Relaxed structures: R-3m KNdS2(10-14) on Fd-3m Si(100)

2 cells of KNdS2(10-14) on 5 of Si(100), with [1-210] along [01-3]; the film is strained by +2.9% and −1.7% in the plane and +0.0% along its normal. The learned potential PET-MAD placed the film on the substrate, for up to three pairs of terminations. DFT then relaxed up to 6 Å on each side of the interface, with the rest of the substrate held and the rest of the film rigid, and the same atoms of each slab alone.

The interface (10 H, 12 K, 12 Nd, 24 S and 85 Si atoms), relaxed in r2SCAN+rVV10:
143
Lattice="3.8403 7.6806 0 -7.6806 3.8403 0 0 0 56" pbc="T T F"
H -1.918 1.659 7.455
H -5.758 5.5 7.455
H -1.918 5.5 7.455
H 1.923 5.5 7.455
H -1.918 9.34 7.455
H -5.766 3.691 8.605
H -1.926 3.691 8.605
H -5.766 7.531 8.605
H -1.926 7.531 8.605
H 1.915 7.531 8.605
Si -1.921 2.223 8.829
Si -5.761 6.063 8.829
Si -1.92 6.063 8.829
Si 1.92 6.063 8.829
Si -1.921 9.904 8.829
Si -0.001 1.895 10.12
Si -3.842 5.736 10.12
Si -0.001 5.736 10.12
Si -3.842 9.576 10.12
Si -0.001 9.576 10.12
Si -3.84 3.818 11.477
Si 0 3.818 11.477
Si -3.84 7.658 11.477
Si 0 7.658 11.477
Si -3.84 11.498 11.477
Si -5.761 3.842 12.833
Si -1.921 3.842 12.833
Si 1.92 3.842 12.833
Si -1.921 7.683 12.833
Si 1.92 7.683 12.833
Si -1.92 1.92 14.187
Si -5.76 5.76 14.187
Si -1.92 5.76 14.187
Si 1.92 5.76 14.187
Si -1.92 9.601 14.187
Si -3.84 1.92 15.545
Si 0 1.92 15.545
Si -3.84 5.76 15.545
Si 0 5.76 15.545
Si -3.84 9.601 15.545
Si 0 0 16.903
Si -3.84 3.84 16.903
Si 0 3.84 16.903
Si -3.84 7.681 16.903
Si 0 7.681 16.903
Si -5.76 3.84 18.26
Si -1.92 3.84 18.26
Si 1.92 3.84 18.26
Si -1.92 7.681 18.26
Si 1.92 7.681 18.26
Si -1.92 1.92 19.618
Si -5.76 5.76 19.618
Si -1.92 5.76 19.618
Si 1.92 5.76 19.618
Si -1.92 9.601 19.618
Si -3.84 1.92 20.976
Si 0 1.92 20.976
Si -3.84 5.76 20.976
Si 0 5.76 20.976
Si -3.84 9.601 20.976
Si 0 0 22.334
Si -3.84 3.84 22.334
Si 0 3.84 22.334
Si -3.84 7.681 22.334
Si 0 7.681 22.334
Si -5.76 3.84 23.691
Si -1.92 3.84 23.691
Si 1.92 3.84 23.691
Si -1.92 7.681 23.691
Si 1.92 7.681 23.691
Si -1.92 1.92 25.049
Si -5.76 5.76 25.049
Si -1.92 5.76 25.049
Si 1.92 5.76 25.049
Si -1.92 9.601 25.049
Si 0.003 1.869 26.369
Si -3.838 2.023 26.399
Si 0.003 5.811 26.41
Si -3.845 9.541 26.419
Si -3.841 5.746 26.457
Si -0.02 3.812 27.662
Si -0.004 7.804 27.727
Si -3.86 11.463 27.732
Si -3.854 3.865 27.898
Si -3.844 7.647 27.854
Si 1.84 3.767 29.148
Si 1.943 7.859 29.115
Si -5.875 3.82 29.192
Si -1.818 3.782 29.151
Si -1.871 7.727 29.157
Si 1.01 5.843 29.792
Si -1.239 5.755 30.302
Si -6.446 5.724 30.492
Si -1.65 9.607 30.546
Si -1.433 1.964 30.622
S -5.11 5.589 32.325
S -2.912 9.471 32.428
Nd -3.828 2.692 32.848
K 1.521 4.756 32.975
Nd -2.209 6.714 33.005
K -0.326 0.746 33.31
S -1.462 4.027 33.412
S 0.393 7.661 33.358
S -4.282 2.901 35.783
S -2.413 6.773 35.864
Nd -1.638 3.992 36.14
K -5.472 5.882 36.076
Nd 0.287 7.822 36.137
K -3.509 9.737 36.109
S -0.867 1.193 36.319
S 1.073 5.039 36.294
S -1.58 3.972 38.983
S 0.34 7.812 38.983
Nd -0.839 1.181 39.142
K -4.68 3.101 39.142
Nd 1.081 5.022 39.142
K -2.76 6.941 39.142
S -5.861 6.07 39.303
S -3.941 9.911 39.303
S -0.788 1.176 41.997
S 1.132 5.016 41.997
K -1.969 4.145 42.156
Nd -5.808 6.066 42.156
K -0.049 7.986 42.156
Nd -3.888 9.906 42.156
S -5.069 3.274 42.317
S -3.149 7.115 42.317
S -5.734 6.018 45.081
S -3.814 9.858 45.081
K -1.094 1.303 45.225
Nd -4.978 3.243 45.242
K 0.826 5.143 45.225
Nd -3.058 7.083 45.242
S -2.24 4.275 45.345
S -0.32 8.115 45.345
S -4.826 3.167 48.103
Nd -2.082 4.196 48.143
S -2.906 7.007 48.103
Nd -0.162 8.036 48.143
K -6.024 6.169 48.347
K -4.104 10.009 48.347
S -1.431 1.473 48.399
S 0.49 5.313 48.399

The strained slab of R-3m KNdS2(10-14) alone (12 K, 12 Nd and 24 S atoms), relaxed in r2SCAN+rVV10:
48
Lattice="3.8403 7.6806 0 -7.6806 3.8403 0 0 0 28.8" pbc="T T F"
K -0.453 1.031 6.733
K 1.467 4.871 6.728
S -4.998 5.703 6.731
S -3.078 9.543 6.732
S -1.663 4.036 7.029
S 0.257 7.876 7.029
Nd -4.374 2.99 7.053
Nd -2.454 6.83 7.054
S -4.221 2.913 9.773
S -2.301 6.753 9.773
Nd -1.511 3.958 9.856
K -5.409 5.906 9.872
Nd 0.41 7.798 9.856
K -3.489 9.745 9.874
S -0.792 1.198 10.021
S 1.128 5.038 10.02
S -1.473 3.951 12.728
S 0.447 7.792 12.728
Nd -0.732 1.161 12.888
K -4.574 3.08 12.888
Nd 1.188 5.001 12.888
K -2.653 6.92 12.888
S -5.754 6.05 13.048
S -3.834 9.89 13.048
S -0.682 1.155 15.742
S 1.238 4.996 15.742
K -1.862 4.125 15.902
Nd -5.702 6.045 15.902
K 0.058 7.965 15.902
Nd -3.781 9.886 15.902
S -4.963 3.254 16.062
S -3.043 7.094 16.062
S -5.628 5.997 18.827
S -3.708 9.838 18.827
K -0.988 1.282 18.97
Nd -4.872 3.223 18.987
K 0.933 5.123 18.97
Nd -2.951 7.063 18.987
S -2.134 4.254 19.091
S -0.213 8.095 19.091
S -4.719 3.146 21.849
S -2.799 6.987 21.849
Nd -1.976 4.175 21.889
Nd -0.055 8.015 21.889
S -1.324 1.452 22.145
S 0.596 5.292 22.145
K -5.917 6.148 22.093
K -3.997 9.989 22.093
